Relaxed structures from a DFT study of an adlayer of RhCp on Si-terminated MnP-type RhSi(011) (axes b < a < c)

They can include metastable forms and reference structures, such as a clean host or a free molecule. Learned potentials proposed many of the starting structures, and made any amorphous part.

A slab (C40H40Rh56Si48), relaxed in rev-vdW-DF2 with the first 48 atoms held:
184
Lattice="13.2151 0 0 -5.5688 11.9845 0 0 0 27.5" pbc="T T F"
Si 12.645 1.027 6
Si 5.431 1.414 6
Si 7.949 4.023 6
Si 0.735 4.41 6
Si 3.253 7.019 6
Si 9.255 7.406 6
Si -1.443 10.016 6
Si 4.559 10.403 6
Rh 10.353 0.718 6.726
Rh 1.421 2.201 6.726
Rh 5.657 3.714 6.726
Rh 9.94 5.197 6.726
Rh 0.961 6.71 6.726
Rh 5.244 8.194 6.726
Rh -3.735 9.707 6.726
Rh 0.548 11.19 6.726
Rh 3.475 0.243 6.992
Rh 7.711 1.756 6.992
Rh -1.221 3.239 6.992
Rh 3.015 4.752 6.992
Rh 7.298 6.235 6.992
Rh -1.681 7.748 6.992
Rh 2.602 9.231 6.992
Rh 6.838 10.744 6.992
Si 3.701 2.543 7.718
Si 9.702 2.93 7.718
Si -0.995 5.539 7.718
Si 5.006 5.926 7.718
Si 7.524 8.535 7.718
Si 0.31 8.922 7.718
Si 2.828 11.531 7.718
Si -4.386 11.918 7.718
Si 0.161 2.173 8.795
Si 6.162 2.559 8.795
Si 8.68 5.169 8.795
Si 1.466 5.556 8.795
Si 3.984 8.165 8.795
Si -3.23 8.552 8.795
Si -0.712 11.161 8.795
Si 5.289 11.548 8.795
Rh 6.848 0.35 9.521
Rh 11.084 1.863 9.521
Rh 2.152 3.346 9.521
Rh 6.388 4.859 9.521
Rh -2.544 6.343 9.521
Rh 1.692 7.856 9.521
Rh 5.975 9.339 9.521
Rh -3.004 10.852 9.521
Rh 4.211 1.398 9.719
Rh 3.752 5.941 9.737
Rh 8.034 7.39 9.718
Rh 7.575 11.933 9.737
Rh 8.454 2.919 9.757
Rh -0.45 4.394 9.772
Rh -0.937 8.911 9.758
Rh 3.373 10.385 9.772
Si 1.909 1.123 10.508
Si 4.381 3.721 10.53
Si 10.512 4.042 10.525
Si 5.732 7.115 10.508
Si 8.204 9.713 10.53
Si 1.121 10.034 10.527
Si 9.147 0.705 10.561
Si -0.245 6.697 10.561
Si 5.607 0.459 11.516
Si 9.431 6.452 11.516
Si 6.897 3.684 11.588
Si -2.494 9.676 11.588
Si 11.679 0.898 11.707
Si 0.985 3.487 11.682
Si 2.287 6.891 11.708
Si 4.807 9.479 11.68
Rh 3.295 0.006 12.096
Rh 7.119 5.999 12.097
Rh 7.658 1.542 12.281
Rh 3.039 4.721 12.253
Rh -1.733 7.534 12.281
Rh 6.86 10.712 12.253
Rh -1.349 3.215 12.404
Rh 9.121 4.09 12.383
Rh 2.475 9.208 12.408
Rh -0.271 10.082 12.386
Rh 0.732 1.208 12.536
Rh 4.555 7.199 12.534
Rh 4.954 2.663 12.56
Rh 0.331 5.7 12.639
Rh 8.777 8.655 12.561
Rh 4.153 11.694 12.639
Si 9.873 2.038 13.319
Si 5.218 4.904 13.277
Si 0.481 8.03 13.323
Si -4.175 10.897 13.277
Si -1.973 5.269 13.355
Si 1.849 11.262 13.357
Si 2.952 1.718 13.668
Si 6.774 7.712 13.667
Rh 5.425 0.372 13.881
Rh 9.252 6.363 13.881
Rh 1.511 3.45 14.087
Rh 5.326 9.441 14.085
Rh 6.844 5.698 14.82
Rh -2.55 11.687 14.819
Rh 10.02 3.891 14.965
Rh 0.628 9.886 14.969
H 9.726 0.062 15.145
H 0.318 6.052 15.147
C 0.795 5.125 15.431
H 2.965 5.677 15.431
C 4.625 11.116 15.431
H 6.799 11.65 15.431
H 7.197 1.677 15.494
H -2.184 7.662 15.493
C 2.196 4.938 15.63
C 6.024 10.917 15.63
C 6.435 0.937 15.725
H -0.925 3.717 15.666
H 4.839 4.233 15.704
C -2.948 6.924 15.723
H 2.892 9.721 15.664
H -4.554 10.217 15.703
H 4.686 2.269 15.84
C 0.139 3.897 15.768
H 8.522 8.259 15.839
C 3.958 9.893 15.767
C 5.066 1.258 15.905
H 11.37 1.832 15.906
C 8.899 7.247 15.904
H 1.975 7.829 15.918
C 1.119 2.987 16.25
C 2.385 3.638 16.189
C 4.93 8.975 16.246
C 6.202 9.615 16.187
H 8.782 1.227 16.304
H -0.609 7.217 16.331
C 5.481 4.754 16.415
C 10.499 5.617 16.364
C -3.914 10.743 16.412
C 1.101 11.616 16.367
C 4.364 0.135 16.515
C 8.195 6.125 16.514
H 0.962 1.984 16.626
C 10.703 2.366 16.593
H 3.312 3.237 16.58
H 4.764 7.972 16.62
C 1.31 8.364 16.606
H 7.126 9.204 16.576
C 9.239 5.112 16.771
H -1.765 5.334 16.81
C -0.159 11.108 16.774
H 2.053 11.335 16.812
H 6.999 3.143 16.916
H -2.4 9.132 16.927
C 9.422 1.784 16.969
C 0.032 7.781 16.99
H 0.211 0.385 17.066
H 4.038 6.374 17.081
H 3.592 0.302 17.274
C 6.386 3.971 17.252
C 4.884 5.734 17.313
H 7.425 6.294 17.275
C -3.013 9.963 17.257
C -4.514 11.728 17.304
H 9.106 4.318 17.502
H -0.291 10.314 17.505
C 11.239 2.913 17.837
C 1.849 8.921 17.843
H -1.005 3.385 17.964
H 2.819 9.398 17.964
C 9.176 2.029 18.302
C -0.211 8.035 18.322
C 6.388 4.504 18.522
C -3.015 10.502 18.524
C 5.454 5.599 18.562
C -3.95 11.597 18.556
C 10.315 2.728 18.841
H 8.278 1.75 18.853
H -1.106 7.757 18.878
C 0.928 8.741 18.852
H 1.373 0.213 19.431
H 7.005 4.168 19.355
H 5.211 6.195 19.441
H -2.403 10.168 19.362
H 10.429 3.046 19.877
H 1.044 9.067 19.885

A slab (C40H40Rh56Si48), relaxed in rev-vdW-DF2 with the first 48 atoms held:
184
Lattice="13.2151 0 0 -5.5688 11.9845 0 0 0 27.5" pbc="T T F"
Si 12.645 1.027 6
Si 5.431 1.414 6
Si 7.949 4.023 6
Si 0.735 4.41 6
Si 3.253 7.019 6
Si 9.255 7.406 6
Si -1.443 10.016 6
Si 4.559 10.403 6
Rh 10.353 0.718 6.726
Rh 1.421 2.201 6.726
Rh 5.657 3.714 6.726
Rh 9.94 5.197 6.726
Rh 0.961 6.71 6.726
Rh 5.244 8.194 6.726
Rh -3.735 9.707 6.726
Rh 0.548 11.19 6.726
Rh 3.475 0.243 6.992
Rh 7.711 1.756 6.992
Rh -1.221 3.239 6.992
Rh 3.015 4.752 6.992
Rh 7.298 6.235 6.992
Rh -1.681 7.748 6.992
Rh 2.602 9.231 6.992
Rh 6.838 10.744 6.992
Si 3.701 2.543 7.718
Si 9.702 2.93 7.718
Si -0.995 5.539 7.718
Si 5.006 5.926 7.718
Si 7.524 8.535 7.718
Si 0.31 8.922 7.718
Si 2.828 11.531 7.718
Si -4.386 11.918 7.718
Si 0.161 2.173 8.795
Si 6.162 2.559 8.795
Si 8.68 5.169 8.795
Si 1.466 5.556 8.795
Si 3.984 8.165 8.795
Si -3.23 8.552 8.795
Si -0.712 11.161 8.795
Si 5.289 11.548 8.795
Rh 6.848 0.35 9.521
Rh 11.084 1.863 9.521
Rh 2.152 3.346 9.521
Rh 6.388 4.859 9.521
Rh -2.544 6.343 9.521
Rh 1.692 7.856 9.521
Rh 5.975 9.339 9.521
Rh -3.004 10.852 9.521
Rh 4.215 1.4 9.72
Rh 3.751 5.942 9.745
Rh 8.039 7.391 9.715
Rh 7.577 11.933 9.75
Rh 8.457 2.925 9.761
Rh -0.452 4.395 9.775
Rh -0.932 8.916 9.763
Rh 3.363 10.378 9.777
Si 1.914 1.123 10.501
Si 4.377 3.725 10.533
Si 10.521 4.037 10.532
Si 5.736 7.111 10.502
Si 8.206 9.711 10.521
Si 9.135 0.711 10.552
Si -0.244 6.702 10.56
Si 1.13 10.024 10.551
Si 5.613 0.468 11.529
Si 9.448 6.451 11.522
Si 6.911 3.717 11.587
Si -2.476 9.684 11.588
Si 11.68 0.887 11.703
Si 0.981 3.483 11.669
Si 2.287 6.906 11.708
Si 4.774 9.479 11.65
Rh 3.301 0.01 12.093
Rh 7.135 6.041 12.111
Rh 6.828 10.672 12.246
Rh 7.649 1.565 12.29
Rh 3.016 4.716 12.27
Rh -1.72 7.548 12.286
Rh -1.335 3.207 12.439
Rh 9.129 4.106 12.385
Rh -0.258 10.102 12.401
Rh 0.724 1.181 12.525
Rh 4.545 7.193 12.533
Rh 8.781 8.638 12.55
Rh 2.483 9.218 12.507
Rh 4.965 2.689 12.568
Rh 0.337 5.704 12.636
Rh 4.143 11.714 12.623
Si 5.234 4.933 13.238
Si 9.87 2.045 13.287
Si 0.482 8.026 13.327
Si -4.179 10.881 13.252
Si -1.934 5.269 13.371
Si 1.841 11.315 13.383
Si 2.942 1.77 13.598
Si 6.737 7.863 13.578
Rh 5.4 0.422 13.911
Rh 9.312 6.363 13.903
Rh 1.408 3.432 14.091
Rh 5.132 9.471 14.072
Rh 6.84 5.855 14.81
Rh -2.595 11.709 14.796
Rh 10.041 3.88 14.965
Rh 0.631 9.928 14.972
H 10.171 0.21 15.122
H 1.993 6.073 15.323
H 7.076 11.25 15.346
C 4.859 11.199 15.446
H 5.615 3.756 15.605
H -0.541 5.137 15.601
C 1.701 5.063 15.585
H -2.068 7.542 15.642
C 6.181 10.697 15.59
H 6.961 1.825 15.709
C 0.367 4.573 15.737
H -4.53 10.132 15.673
C 6.244 1.017 15.836
H 4.345 6.171 15.816
C -2.879 6.837 15.801
H -0.227 7.112 15.835
H 2.237 8.1 15.822
H 2.872 10.219 15.798
C 3.953 10.169 15.844
H 11.259 1.838 15.875
C 2.583 3.992 15.899
H 3.661 4.064 15.938
C 8.98 7.226 15.914
H 8.656 8.258 15.86
C 4.853 1.23 15.999
H 8.698 1.189 16.018
H 4.392 2.21 15.993
C 0.435 3.197 16.113
C 6.09 9.37 16.126
C 1.801 2.846 16.247
H -0.398 2.539 16.292
C 4.709 9.044 16.261
C 5.737 4.487 16.405
C 10.47 5.51 16.435
H 6.912 8.738 16.445
C -3.938 10.704 16.389
C 0.974 11.681 16.422
C 4.22 0.043 16.545
C 5.069 5.765 16.52
C 8.192 6.127 16.466
C 1.451 8.429 16.509
H 2.167 1.878 16.575
C 10.554 2.332 16.552
C 0.204 7.701 16.635
H 4.305 8.117 16.641
C 9.165 5.049 16.737
H 0.289 0.514 16.767
C 9.263 1.701 16.786
C -0.252 11.062 16.764
H 1.932 11.453 16.885
H -1.856 5.193 16.975
H -2.566 9.062 17.144
H 7.441 6.32 17.242
C -4.562 11.78 17.154
H 3.463 0.144 17.327
H 8.945 4.245 17.435
C -3.157 9.945 17.364
H -0.347 10.234 17.464
C 6.25 4.155 17.688
C 1.755 8.911 17.843
C 10.994 2.787 17.869
H 6.81 3.255 17.925
C 5.202 6.178 17.872
C -0.253 7.804 17.94
C 8.926 1.827 18.115
H -1.276 3.272 18.102
H 2.638 9.476 18.135
H 4.781 7.077 18.319
H -1.182 7.397 18.339
C -4.122 11.711 18.458
H 8.015 1.462 18.59
C 5.922 5.191 18.574
C -3.257 10.562 18.588
C 0.721 8.549 18.687
C 10.008 2.505 18.786
H 1.173 0.41 19.261
H -2.76 10.248 19.506
H 6.175 5.227 19.633
H 0.652 8.788 19.748
H 10.04 2.739 19.849
